Relaxed point defects in Cs18Ti4O17 (P-1)

Each is one defect in a periodic cell, named by the atoms that it adds and removes. Nearby atoms may have rearranged, and its site needn't be the most stable one. Unless it was free, the lattice is the bulk crystal's, which may come from another functional.

One interstitial O atom (Cs36O35Ti8), relaxed in r2SCAN with the lattice free:
79
Lattice="6.033 6.3549 10.6026 -3.0114 7.8206 -10.8497 -15.2342 14.238 -11.4166" pbc="T T T"
O -13.86 17.35 -17.436
Cs -14.639 20.1 -16.806
Cs -14.099 23.558 -15.372
Cs -12.035 17.856 -15.108
O -11.487 15.017 -14.595
O -12.779 20.833 -14.628
Ti -11.454 21.689 -13.687
Ti -12.931 14.654 -13.525
O -12.06 23.342 -13.11
O -13.611 16.285 -12.97
O -10.92 20.68 -12.258
O -12.4 13.676 -12.075
Cs -9.688 16.016 -11.78
Cs -11.082 25.672 -11.536
Cs -12.709 18.604 -11.401
O -8.611 11.515 -10.993
Cs -6.808 13.431 -10.639
Cs -11.923 22.306 -9.993
Cs -13.454 15.257 -9.898
Cs -9.404 19.521 -9.812
Cs -10.859 12.523 -9.664
O -7.808 21.97 -9.211
O -9.739 24.289 -9.208
O -9.226 15.042 -9.141
O -11.278 17.229 -9.097
Cs -6.859 16.768 -8.852
Cs -8.426 9.506 -8.85
Ti -8.891 23.018 -8.188
Ti -10.383 15.98 -8.093
O -4.049 8.292 -7.813
O -5.212 14.202 -7.775
O -10.181 21.944 -7.454
O -11.62 14.816 -7.404
Cs -4.717 11.305 -7.319
Cs -2.644 5.541 -7.1
O -9.363 16.684 -6.716
Cs -6.503 20.857 -6.673
Cs -8.014 13.779 -6.627
Cs -10.127 19.415 -6.031
Cs -2.093 8.98 -5.675
Cs -4.207 14.616 -5.079
Cs -5.718 7.538 -5.033
O -2.858 11.711 -4.991
Cs -9.576 22.854 -4.607
Cs -7.504 17.09 -4.388
O -2.04 6.451 -4.253
O -0.601 13.579 -4.302
O -7.008 14.193 -3.931
O -8.172 20.103 -3.893
Ti -1.837 12.415 -3.613
Ti -3.33 5.377 -3.519
Cs -5.362 11.627 -2.855
Cs -3.795 18.889 -2.857
O -0.943 11.166 -2.61
O -2.994 13.353 -2.565
O -2.481 4.106 -2.499
O -4.413 6.425 -2.496
Cs -1.362 15.872 -2.043
Cs -2.817 8.874 -1.894
Cs 1.233 13.138 -1.809
Cs -0.298 6.09 -1.713
Cs -5.412 14.964 -1.068
O -3.609 16.88 -0.714
O -4.605 10.287 -0.428
Cs 0.488 9.791 -0.305
Cs -1.139 2.723 -0.17
Cs -2.532 12.38 0.073
O 0.18 14.719 0.368
O -1.301 7.715 0.552
O 1.391 12.11 1.263
O -0.161 5.053 1.403
Ti 0.71 13.741 1.818
Ti -0.766 6.706 1.98
O 0.559 7.562 2.921
O -0.733 13.378 2.889
Cs -0.186 10.539 3.401
Cs 1.878 4.837 3.665
Cs 2.418 8.295 5.1
O 1.639 11.046 5.73
